Relaxed structures from a DFT study of interstitial C at the metastable form of the coincidence interface of NiAl(110) with N-terminated wurtzite AlN(000-1)

They can include metastable forms and reference structures, such as a clean host or a free molecule. Learned potentials proposed many of the starting structures, and made any amorphous part.

A periodic cell (Al98CN44Ni54), relaxed in r2SCAN with the first 38 atoms held:
197
Lattice="0 8.0993 0 -11.4542 0 0 0.1889 -0.3385 24.4539" pbc="T T T"
N -10.871 3.323 20.532
N -3.589 7.029 20.545
N -6.723 7.764 20.53
N -9.821 0.411 20.607
N -1.492 1.144 20.635
N -4.625 1.876 20.607
N -7.736 2.589 20.554
N -2.55 4.084 20.575
N -5.661 4.83 20.601
N -8.753 5.549 20.598
N -0.423 6.28 20.581
Al -6.376 1.395 21.144
Al -10.5 5.042 21.148
Al -2.197 5.852 21.076
Al -5.342 6.616 21.146
Al -3.248 0.661 21.201
Al -9.485 2.189 21.177
Al -1.157 2.929 21.226
Al -7.391 4.315 21.241
Al -8.442 7.317 21.246
Al -0.1 -0.074 21.276
Al -4.289 3.638 21.269
Ni -6.408 7.71 23.436
Ni -9.312 3.598 23.514
Ni -3.569 7.716 23.55
Ni -0.73 3.635 23.642
Al -10.753 1.602 23.724
Al -7.868 1.613 23.695
Al -4.984 1.639 23.67
Al -2.144 1.629 23.71
Ni -6.478 3.649 23.66
Ni -3.63 3.664 23.713
Al -7.865 5.667 23.731
Al -5.024 5.658 23.745
Ni -9.245 7.667 23.692
Ni -0.677 7.699 23.726
Al -10.72 5.675 23.776
Al -2.141 5.668 23.79
Al -10.908 3.965 1.207
Al -8.073 3.965 1.213
Al -5.211 3.98 1.248
Al -2.334 3.98 1.237
Al -8.019 8.023 1.21
Al -5.208 8.036 1.168
Al -2.359 8.032 1.22
Ni -9.475 1.919 1.257
Ni -0.911 1.943 1.284
Ni -6.618 1.967 1.251
Ni -3.782 1.973 1.281
Ni -9.457 5.996 1.308
Ni -6.632 5.987 1.316
Ni -3.795 6.009 1.282
Ni -0.89 6.004 1.284
Al -10.907 8.019 1.254
Ni -9.495 3.959 3.245
Ni -6.606 8.023 3.244
Ni -3.771 8.024 3.242
Al -10.932 1.94 3.262
Al -8.052 1.939 3.259
Al -5.185 1.942 3.266
Al -2.338 1.942 3.271
Ni -6.619 3.967 3.283
Ni -3.761 3.966 3.288
Ni -0.906 3.962 3.251
Al -10.928 5.985 3.29
Al -8.05 5.988 3.308
Al -5.184 5.996 3.299
Al -2.341 5.992 3.284
Ni -9.481 8.01 3.271
Ni -0.917 8.013 3.269
Ni -9.52 1.928 5.236
Ni -6.59 1.934 5.239
Ni -3.734 1.934 5.29
Ni -0.932 1.933 5.282
Al -10.944 3.963 5.293
Al -8.071 3.96 5.27
Al -5.17 3.955 5.306
Al -2.328 3.96 5.319
Ni -9.516 5.996 5.308
Ni -6.584 5.964 5.317
Ni -3.742 5.971 5.327
Ni -0.931 5.995 5.306
Al -10.942 8.007 5.281
Al -8.039 8 5.269
Al -5.167 8.001 5.299
Al -2.343 8.006 5.312
Al -8.058 1.917 7.171
Ni -0.902 -0.084 7.33
Al -10.961 1.923 7.267
Al -5.16 1.921 7.287
Ni -6.622 3.932 7.281
Ni -9.498 3.961 7.306
Al -10.956 5.967 7.316
Al -8.04 5.973 7.262
Ni -9.502 7.995 7.274
Ni -6.595 7.983 7.301
Ni -3.727 -0.094 7.38
Al -2.333 1.923 7.398
Ni -3.758 3.948 7.375
Ni -0.944 3.94 7.363
Al -5.179 5.98 7.37
Al -2.32 5.974 7.398
Ni -9.467 1.878 9.117
Ni -6.676 1.96 9.137
Al -8.029 0.011 9.28
Al -8.115 3.82 9.305
Al -10.902 3.872 9.3
Al -5.297 4.006 9.336
Ni -9.442 5.918 9.259
Al -5.231 -0.066 9.359
Al -2.228 -0.111 9.384
Al -2.386 3.913 9.421
Ni -6.727 6.063 9.414
Al -10.793 7.934 9.36
Ni -0.783 1.831 9.461
Ni -3.881 1.948 9.452
Ni -0.807 5.895 9.499
Ni -3.753 6.014 9.476
C -8.174 5.462 10.58
Ni -3.66 -0.015 11.208
Ni -0.845 3.747 11.224
Ni -0.621 -0.101 11.296
Al -10.373 1.936 11.272
Al -5.762 1.946 11.274
Ni -4.055 3.852 11.308
Ni -6.858 4.403 11.28
Ni -8.67 7.03 11.299
Al -10.723 5.729 11.357
Al -2.267 5.926 11.412
Al -5.2 6.158 11.365
Al -2.399 1.971 11.513
N -6.291 1.474 13.04
N -9.593 2.165 13.006
N -3.193 0.777 13.107
N -1.228 2.904 13.119
N -0.143 -0.024 13.224
N -7.378 4.37 13.193
N -10.555 5.188 13.168
N -5.319 6.592 13.195
N -8.447 7.366 13.169
N -4.248 3.668 13.274
N -2.202 5.889 13.292
Al -7.778 2.618 13.582
Al -6.697 7.816 13.642
Al -9.845 0.407 13.7
Al -10.905 3.403 13.672
Al -8.747 5.58 13.683
Al -3.575 7.102 13.741
Al -1.45 1.142 13.816
Al -4.589 1.924 13.774
Al -2.541 4.127 13.783
Al -5.658 4.809 13.766
Al -0.468 6.355 13.818
N -7.758 2.592 15.536
N -9.832 0.411 15.606
N -4.615 1.877 15.649
N -10.871 3.358 15.584
N -8.777 5.555 15.6
N -3.577 7.065 15.644
N -6.698 7.786 15.574
N -1.496 1.156 15.676
N -2.523 4.096 15.678
N -5.654 4.825 15.658
N -0.445 6.306 15.693
Al -0.102 -0.031 16.238
Al -3.243 0.708 16.249
Al -6.379 1.432 16.176
Al -9.486 2.162 16.169
Al -1.15 2.917 16.23
Al -4.28 3.645 16.221
Al -7.411 4.355 16.162
Al -10.509 5.11 16.2
Al -2.201 5.861 16.227
Al -5.336 6.595 16.186
Al -8.445 7.32 16.161
N -0.116 -0.011 18.129
N -3.242 0.731 18.135
N -6.37 1.455 18.079
N -9.489 2.181 18.072
N -1.16 2.923 18.114
N -4.292 3.66 18.114
N -7.41 4.385 18.079
N -10.516 5.126 18.102
N -2.202 5.876 18.126
N -5.338 6.609 18.088
N -8.459 7.338 18.073
Al -6.721 7.793 18.64
Al -9.821 0.429 18.695
Al -1.491 1.172 18.726
Al -4.631 1.911 18.696
Al -7.749 2.635 18.656
Al -10.864 3.364 18.655
Al -2.548 4.105 18.681
Al -5.671 4.847 18.682
Al -8.767 5.581 18.68
Al -0.437 6.321 18.676
Al -3.594 7.064 18.657

A periodic cell (Al98CN44Ni54), relaxed in r2SCAN with the first 38 atoms held:
197
Lattice="0 8.0993 0 -11.4542 0 0 0.1889 -0.3385 24.4539" pbc="T T T"
N -10.871 3.323 20.532
N -3.589 7.029 20.545
N -6.723 7.764 20.53
N -9.821 0.411 20.607
N -1.492 1.144 20.635
N -4.625 1.876 20.607
N -7.736 2.589 20.554
N -2.55 4.084 20.575
N -5.661 4.83 20.601
N -8.753 5.549 20.598
N -0.423 6.28 20.581
Al -6.376 1.395 21.144
Al -10.5 5.042 21.148
Al -2.197 5.852 21.076
Al -5.342 6.616 21.146
Al -3.248 0.661 21.201
Al -9.485 2.189 21.177
Al -1.157 2.929 21.226
Al -7.391 4.315 21.241
Al -8.442 7.317 21.246
Al -0.1 -0.074 21.276
Al -4.289 3.638 21.269
Ni -6.408 7.71 23.436
Ni -9.312 3.598 23.514
Ni -3.569 7.716 23.55
Ni -0.73 3.635 23.642
Al -10.753 1.602 23.724
Al -7.868 1.613 23.695
Al -4.984 1.639 23.67
Al -2.144 1.629 23.71
Ni -6.478 3.649 23.66
Ni -3.63 3.664 23.713
Al -7.865 5.667 23.731
Al -5.024 5.658 23.745
Ni -9.245 7.667 23.692
Ni -0.677 7.699 23.726
Al -10.72 5.675 23.776
Al -2.141 5.668 23.79
Al -10.92 3.96 1.204
Al -8.084 3.96 1.208
Al -5.222 3.974 1.244
Al -2.345 3.974 1.233
Al -8.031 8.018 1.215
Al -5.222 8.031 1.17
Al -2.371 8.027 1.221
Ni -9.485 1.916 1.259
Ni -0.923 1.936 1.283
Ni -6.63 1.961 1.256
Ni -3.796 1.966 1.282
Ni -9.47 5.993 1.307
Ni -6.643 5.98 1.314
Ni -3.803 6.007 1.282
Ni -0.901 5.998 1.285
Al -10.917 8.015 1.256
Ni -0.931 3.945 3.242
Ni -9.516 3.954 3.227
Ni -3.794 8.012 3.246
Al -10.949 1.928 3.265
Al -8.072 1.927 3.267
Al -5.213 1.928 3.273
Al -2.363 1.927 3.272
Ni -6.641 3.959 3.271
Ni -3.779 3.952 3.279
Al -10.953 5.975 3.292
Al -8.075 5.977 3.305
Al -5.201 5.984 3.294
Al -2.358 5.981 3.286
Ni -9.505 8.002 3.283
Ni -6.631 8.002 3.252
Ni -0.936 8.004 3.269
Ni -9.547 1.902 5.249
Ni -6.625 1.918 5.265
Ni -3.773 1.909 5.295
Ni -0.964 1.911 5.276
Al -10.988 3.94 5.267
Al -8.099 3.936 5.255
Al -5.192 3.935 5.291
Al -2.364 3.94 5.313
Ni -6.61 5.946 5.294
Ni -9.554 5.967 5.307
Ni -3.771 5.958 5.326
Ni -0.967 5.978 5.323
Al -10.969 7.984 5.297
Al -8.074 7.981 5.283
Al -5.208 7.987 5.314
Al -2.378 7.988 5.315
Al -8.104 1.884 7.197
Ni -9.579 3.915 7.241
Al -8.075 5.954 7.229
Al -11.011 1.883 7.263
Al -5.216 1.897 7.316
Ni -6.626 3.93 7.257
Al -10.993 5.944 7.327
Ni -9.529 7.944 7.333
Ni -6.659 7.965 7.339
Ni -0.958 7.978 7.334
Al -2.383 1.897 7.389
Ni -3.796 3.921 7.367
Ni -0.987 3.924 7.354
Al -2.37 5.949 7.417
Al -5.203 5.968 7.354
Ni -3.776 7.985 7.394
Ni -9.533 1.848 9.128
Al -8.112 3.875 9.12
Ni -6.764 1.934 9.21
Ni -9.43 5.937 9.205
Al -10.947 3.829 9.283
Al -5.342 3.97 9.348
Ni -6.724 6.006 9.286
Al -8.096 -0.052 9.417
Al -5.291 -0.082 9.372
Ni -0.905 1.822 9.391
Al -2.439 3.905 9.413
Al -10.886 7.941 9.376
Al -2.29 7.942 9.401
Ni -3.915 1.921 9.458
Ni -0.811 5.85 9.511
Ni -3.85 5.986 9.515
C -8.862 4.867 10.763
Ni -3.734 -0.06 11.221
Ni -0.905 3.737 11.208
Ni -7.033 4.292 11.235
Al -5.772 1.95 11.316
Al -9.351 2.81 11.253
Ni -4.078 3.844 11.309
Ni -8.245 6.586 11.296
Ni -0.706 7.819 11.302
Al -10.671 5.591 11.396
Al -2.297 5.885 11.406
Al -5.406 6.139 11.354
Al -2.437 1.924 11.496
N -9.441 2.256 13.035
N -3.165 0.779 13.094
N -6.251 1.477 13.091
N -1.19 2.906 13.085
N -8.394 7.337 13.107
N -0.103 -0.014 13.161
N -7.332 4.391 13.233
N -10.55 5.198 13.246
N -5.29 6.595 13.185
N -4.22 3.67 13.273
N -2.183 5.894 13.285
Al -9.786 0.435 13.568
Al -6.675 7.81 13.647
Al -7.673 2.645 13.694
Al -10.88 3.398 13.677
Al -8.73 5.585 13.719
Al -3.551 7.103 13.736
Al -1.402 1.148 13.781
Al -4.547 1.927 13.79
Al -2.504 4.125 13.774
Al -5.614 4.822 13.779
Al -0.444 6.379 13.816
N -9.797 0.427 15.535
N -1.466 1.161 15.649
N -7.709 2.607 15.599
N -10.848 3.353 15.588
N -8.751 5.564 15.623
N -3.555 7.073 15.639
N -6.673 7.792 15.581
N -4.579 1.883 15.661
N -2.493 4.1 15.672
N -5.62 4.835 15.669
N -0.429 6.323 15.694
Al -0.063 -0.016 16.212
Al -3.206 0.711 16.245
Al -6.338 1.43 16.198
Al -9.46 2.16 16.163
Al -1.126 2.915 16.225
Al -4.249 3.651 16.227
Al -7.378 4.377 16.191
Al -10.495 5.116 16.19
Al -2.178 5.869 16.224
Al -5.31 6.604 16.192
Al -8.429 7.339 16.151
N -0.096 -0.003 18.115
N -3.221 0.732 18.132
N -6.349 1.455 18.094
N -9.475 2.181 18.069
N -1.147 2.924 18.111
N -4.275 3.663 18.119
N -7.394 4.394 18.096
N -10.506 5.128 18.098
N -2.189 5.879 18.125
N -5.322 6.614 18.093
N -8.45 7.349 18.068
Al -6.71 7.795 18.642
Al -9.809 0.435 18.697
Al -1.473 1.174 18.724
Al -4.612 1.912 18.698
Al -7.735 2.637 18.654
Al -10.852 3.367 18.651
Al -2.532 4.108 18.681
Al -5.655 4.851 18.687
Al -8.759 5.589 18.678
Al -0.424 6.327 18.668
Al -3.58 7.067 18.657

A periodic cell (Al98CN44Ni54), relaxed in r2SCAN with the first 38 atoms held:
197
Lattice="0 8.0993 0 -11.4542 0 0 0.1889 -0.3385 24.4539" pbc="T T T"
N -10.871 3.323 20.532
N -3.589 7.029 20.545
N -6.723 7.764 20.53
N -9.821 0.411 20.607
N -1.492 1.144 20.635
N -4.625 1.876 20.607
N -7.736 2.589 20.554
N -2.55 4.084 20.575
N -5.661 4.83 20.601
N -8.753 5.549 20.598
N -0.423 6.28 20.581
Al -6.376 1.395 21.144
Al -10.5 5.042 21.148
Al -2.197 5.852 21.076
Al -5.342 6.616 21.146
Al -3.248 0.661 21.201
Al -9.485 2.189 21.177
Al -1.157 2.929 21.226
Al -7.391 4.315 21.241
Al -8.442 7.317 21.246
Al -0.1 -0.074 21.276
Al -4.289 3.638 21.269
Ni -6.408 7.71 23.436
Ni -9.312 3.598 23.514
Ni -3.569 7.716 23.55
Ni -0.73 3.635 23.642
Al -10.753 1.602 23.724
Al -7.868 1.613 23.695
Al -4.984 1.639 23.67
Al -2.144 1.629 23.71
Ni -6.478 3.649 23.66
Ni -3.63 3.664 23.713
Al -7.865 5.667 23.731
Al -5.024 5.658 23.745
Ni -9.245 7.667 23.692
Ni -0.677 7.699 23.726
Al -10.72 5.675 23.776
Al -2.141 5.668 23.79
Al -10.917 3.986 1.211
Al -8.081 3.987 1.211
Al -5.217 4.002 1.244
Al -2.34 4.001 1.24
Al -8.026 8.045 1.211
Al -5.215 8.056 1.163
Al -2.368 8.052 1.22
Ni -9.483 1.944 1.253
Ni -6.624 1.992 1.252
Ni -3.789 1.994 1.283
Ni -0.92 1.963 1.284
Ni -9.466 6.018 1.313
Ni -6.638 6.008 1.313
Ni -3.801 6.03 1.283
Ni -0.896 6.023 1.289
Al -10.914 8.041 1.255
Ni -6.611 -0.027 3.236
Ni -3.794 -0.025 3.243
Ni -9.502 4.009 3.245
Ni -9.491 -0.041 3.273
Ni -0.935 -0.033 3.264
Al -10.946 1.991 3.262
Al -8.059 1.99 3.257
Al -5.197 1.995 3.267
Al -2.36 1.995 3.276
Ni -6.629 4.021 3.275
Ni -3.78 4.021 3.288
Ni -0.924 4.012 3.262
Al -10.94 6.04 3.297
Al -8.06 6.045 3.308
Al -5.201 6.05 3.301
Al -2.358 6.045 3.288
Ni -9.522 2.013 5.225
Ni -6.592 2.023 5.239
Al -10.955 -0.004 5.274
Al -8.035 -0.011 5.26
Al -5.203 -0.011 5.329
Al -2.392 -0.005 5.297
Ni -3.78 2.024 5.306
Ni -0.967 2.023 5.282
Al -8.074 4.05 5.265
Al -5.195 4.043 5.318
Al -2.36 4.048 5.327
Al -10.964 4.052 5.285
Ni -6.602 6.048 5.322
Ni -9.518 6.076 5.321
Ni -3.781 6.063 5.334
Ni -0.964 6.09 5.31
Ni -9.458 0.038 7.242
Al -10.982 2.056 7.236
Al -8.043 2.054 7.154
Ni -0.976 0.038 7.261
Al -5.21 2.034 7.333
Ni -9.506 4.111 7.273
Ni -6.639 4.075 7.314
Al -10.983 6.082 7.296
Al -8.068 6.102 7.29
Ni -6.662 0.005 7.378
Ni -3.771 0.025 7.415
Al -2.365 2.037 7.407
Ni -3.799 4.06 7.389
Ni -0.972 4.063 7.362
Al -5.207 6.101 7.39
Al -2.36 6.084 7.409
Ni -9.43 2.129 9.02
Al -10.911 0.03 9.106
Ni -6.778 2.103 9.211
Al -10.897 3.977 9.305
Ni -9.529 6.12 9.264
Al -5.287 0.037 9.39
Al -2.213 -0.017 9.419
Al -2.418 4.008 9.409
Al -8.147 4.116 9.354
Al -5.327 4.109 9.377
Ni -6.759 6.144 9.358
Al -8.142 0.118 9.451
Ni -3.894 2.022 9.464
Ni -0.773 1.956 9.475
Ni -0.828 5.946 9.471
Ni -3.783 6.12 9.514
C -9.817 7.515 10.76
Ni -3.686 0.037 11.221
Al -10.065 1.662 11.184
Ni -0.899 3.866 11.194
Al -5.763 2.007 11.307
Ni -4.014 3.874 11.304
Ni -6.873 4.426 11.29
Ni -8.248 6.679 11.331
Ni -0.348 7.914 11.262
Al -10.649 5.685 11.378
Al -2.252 6.007 11.407
Al -5.343 6.247 11.362
Al -2.346 1.989 11.508
N -9.535 2.084 12.969
N -3.179 0.758 13.116
N -6.268 1.454 13.058
N -1.218 2.869 13.063
N -7.371 4.336 13.172
N -10.527 5.135 13.175
N -5.29 6.577 13.22
N -8.383 7.28 13.203
N -0.118 -0.062 13.254
N -4.243 3.65 13.253
N -2.189 5.878 13.282
Al -7.75 2.581 13.587
Al -10.876 3.33 13.62
Al -9.798 0.335 13.697
Al -8.725 5.525 13.72
Al -6.665 7.792 13.669
Al -1.432 1.107 13.805
Al -4.565 1.904 13.78
Al -2.528 4.108 13.758
Al -5.645 4.794 13.759
Al -0.449 6.315 13.817
Al -3.557 7.086 13.752
N -7.743 2.572 15.538
N -9.805 0.377 15.603
N -10.855 3.317 15.55
N -8.762 5.52 15.624
N -6.677 7.769 15.597
N -1.481 1.133 15.668
N -4.597 1.862 15.653
N -2.507 4.074 15.658
N -5.643 4.804 15.653
N -0.429 6.273 15.692
N -3.559 7.045 15.654
Al -0.085 -0.057 16.226
Al -3.226 0.691 16.25
Al -6.361 1.416 16.183
Al -9.472 2.133 16.163
Al -1.134 2.892 16.215
Al -4.264 3.629 16.217
Al -7.394 4.329 16.175
Al -10.499 5.071 16.194
Al -2.186 5.837 16.225
Al -5.319 6.574 16.19
Al -8.425 7.292 16.17
N -0.107 -0.025 18.122
N -3.232 0.72 18.135
N -6.361 1.445 18.084
N -9.482 2.167 18.067
N -1.151 2.91 18.104
N -4.281 3.65 18.112
N -7.399 4.37 18.086
N -10.51 5.106 18.098
N -2.193 5.862 18.124
N -5.328 6.594 18.092
N -8.451 7.324 18.079
Al -6.712 7.782 18.64
Al -9.814 0.416 18.694
Al -1.482 1.161 18.723
Al -4.622 1.901 18.695
Al -7.743 2.622 18.658
Al -10.858 3.35 18.656
Al -2.538 4.093 18.681
Al -5.661 4.835 18.686
Al -8.761 5.567 18.68
Al -0.429 6.307 18.672
Al -3.585 7.052 18.656

A periodic cell (Al98CN44Ni54), relaxed in r2SCAN with the first 38 atoms held:
197
Lattice="0 8.0993 0 -11.4542 0 0 0.1889 -0.3385 24.4539" pbc="T T T"
N -10.871 3.323 20.532
N -3.589 7.029 20.545
N -6.723 7.764 20.53
N -9.821 0.411 20.607
N -1.492 1.144 20.635
N -4.625 1.876 20.607
N -7.736 2.589 20.554
N -2.55 4.084 20.575
N -5.661 4.83 20.601
N -8.753 5.549 20.598
N -0.423 6.28 20.581
Al -6.376 1.395 21.144
Al -10.5 5.042 21.148
Al -2.197 5.852 21.076
Al -5.342 6.616 21.146
Al -3.248 0.661 21.201
Al -9.485 2.189 21.177
Al -1.157 2.929 21.226
Al -7.391 4.315 21.241
Al -8.442 7.317 21.246
Al -0.1 -0.074 21.276
Al -4.289 3.638 21.269
Ni -6.408 7.71 23.436
Ni -9.312 3.598 23.514
Ni -3.569 7.716 23.55
Ni -0.73 3.635 23.642
Al -10.753 1.602 23.724
Al -7.868 1.613 23.695
Al -4.984 1.639 23.67
Al -2.144 1.629 23.71
Ni -6.478 3.649 23.66
Ni -3.63 3.664 23.713
Al -7.865 5.667 23.731
Al -5.024 5.658 23.745
Ni -9.245 7.667 23.692
Ni -0.677 7.699 23.726
Al -10.72 5.675 23.776
Al -2.141 5.668 23.79
Ni -6.619 1.969 1.248
Al -10.91 3.97 1.205
Al -8.073 3.97 1.211
Al -5.209 3.984 1.244
Al -2.334 3.985 1.236
Al -8.021 8.027 1.214
Al -5.208 8.04 1.168
Al -2.358 8.037 1.218
Ni -9.476 1.925 1.256
Ni -0.912 1.948 1.283
Ni -3.779 1.977 1.28
Ni -9.46 6.001 1.304
Ni -6.631 5.99 1.313
Ni -3.793 6.016 1.282
Ni -0.891 6.009 1.284
Al -10.907 8.026 1.254
Ni -9.498 3.978 3.231
Ni -6.605 8.028 3.248
Ni -3.767 8.039 3.24
Al -10.936 1.955 3.263
Al -8.054 1.954 3.261
Al -5.182 1.955 3.261
Al -2.336 1.957 3.275
Ni -6.615 3.984 3.27
Ni -3.759 3.978 3.286
Ni -0.91 3.976 3.252
Al -10.933 6.002 3.29
Al -8.053 6.005 3.301
Al -5.18 6.011 3.297
Al -2.34 6.007 3.284
Ni -9.49 8.025 3.281
Ni -0.917 8.03 3.266
Ni -9.537 1.958 5.242
Ni -6.573 1.967 5.227
Al -8.065 3.99 5.246
Al -10.946 -0.066 5.292
Al -8.044 -0.069 5.263
Al -5.164 -0.068 5.301
Al -2.343 -0.067 5.312
Ni -3.732 1.958 5.296
Ni -0.937 1.958 5.299
Al -10.957 3.987 5.283
Al -5.159 3.986 5.301
Al -2.331 3.984 5.326
Ni -9.527 6.019 5.303
Ni -6.579 6.011 5.309
Ni -3.732 6.003 5.33
Ni -0.94 6.02 5.314
Al -8.051 1.959 7.128
Ni -6.606 3.999 7.249
Al -8.047 6.01 7.241
Ni -9.49 -0.084 7.294
Ni -6.612 -0.09 7.303
Ni -0.915 -0.058 7.33
Al -10.952 1.946 7.29
Al -5.166 1.952 7.291
Ni -9.508 3.988 7.254
Al -10.965 6.003 7.314
Ni -3.719 -0.062 7.38
Al -2.335 1.952 7.429
Ni -3.743 3.975 7.393
Ni -0.951 3.97 7.381
Al -5.165 6.014 7.356
Al -2.327 5.999 7.428
Ni -9.375 1.881 9.115
Ni -6.752 1.851 9.097
Al -8.098 4.028 9.205
Ni -9.464 5.984 9.206
Al -10.872 3.925 9.274
Al -5.311 4 9.32
Ni -6.707 6.008 9.309
Al -10.833 -0.092 9.359
Al -8.061 -0.111 9.361
Al -5.235 -0.061 9.353
Al -2.244 -0.082 9.398
Ni -0.778 1.887 9.465
Ni -3.915 1.967 9.475
Al -2.375 3.935 9.473
Ni -0.774 5.927 9.505
Ni -3.813 6.021 9.51
C -7.882 2.544 10.554
Ni -3.686 -0.021 11.218
Ni -0.689 3.73 11.238
Al -6.03 2.012 11.32
Al -9.719 2.379 11.323
Ni -4.13 3.805 11.308
Ni -7.026 4.386 11.276
Al -10.57 5.781 11.338
Ni -8.21 6.645 11.287
Ni -0.674 7.89 11.294
Al -2.276 5.93 11.393
Al -5.368 6.159 11.359
Al -2.393 2.003 11.513
N -3.193 0.764 13.094
N -6.309 1.464 13.103
N -9.553 2.181 13.147
N -1.242 2.885 13.091
N -8.442 7.312 13.111
N -0.135 -0.047 13.183
N -7.395 4.376 13.224
N -10.564 5.164 13.153
N -5.317 6.591 13.199
N -4.268 3.661 13.264
N -2.211 5.868 13.269
Al -9.833 0.378 13.657
Al -7.753 2.624 13.671
Al -10.929 3.383 13.697
Al -8.763 5.563 13.712
Al -3.577 7.089 13.733
Al -6.712 7.796 13.652
Al -1.441 1.12 13.791
Al -4.592 1.909 13.76
Al -2.555 4.112 13.773
Al -5.667 4.811 13.766
Al -0.472 6.337 13.791
N -9.827 0.395 15.583
N -4.609 1.867 15.645
N -7.747 2.594 15.591
N -10.886 3.353 15.599
N -8.789 5.547 15.619
N -3.575 7.056 15.638
N -6.706 7.775 15.583
N -1.491 1.144 15.657
N -2.526 4.085 15.668
N -5.654 4.82 15.661
N -0.451 6.296 15.674
Al -0.098 -0.043 16.222
Al -3.237 0.699 16.24
Al -6.369 1.42 16.186
Al -9.491 2.148 16.164
Al -1.159 2.903 16.23
Al -4.283 3.635 16.218
Al -7.409 4.359 16.183
Al -10.522 5.104 16.208
Al -2.202 5.851 16.22
Al -5.334 6.588 16.185
Al -8.451 7.314 16.17
N -0.116 -0.017 18.12
N -3.239 0.724 18.129
N -6.366 1.448 18.087
N -9.493 2.174 18.071
N -1.165 2.916 18.114
N -4.292 3.655 18.113
N -7.41 4.386 18.093
N -10.521 5.122 18.107
N -2.202 5.87 18.122
N -5.336 6.604 18.088
N -8.462 7.336 18.079
Al -6.72 7.788 18.642
Al -9.824 0.426 18.696
Al -1.491 1.165 18.724
Al -4.628 1.905 18.695
Al -7.75 2.629 18.652
Al -10.868 3.358 18.654
Al -2.549 4.1 18.681
Al -5.669 4.843 18.685
Al -8.771 5.579 18.684
Al -0.44 6.318 18.676
Al -3.593 7.059 18.655
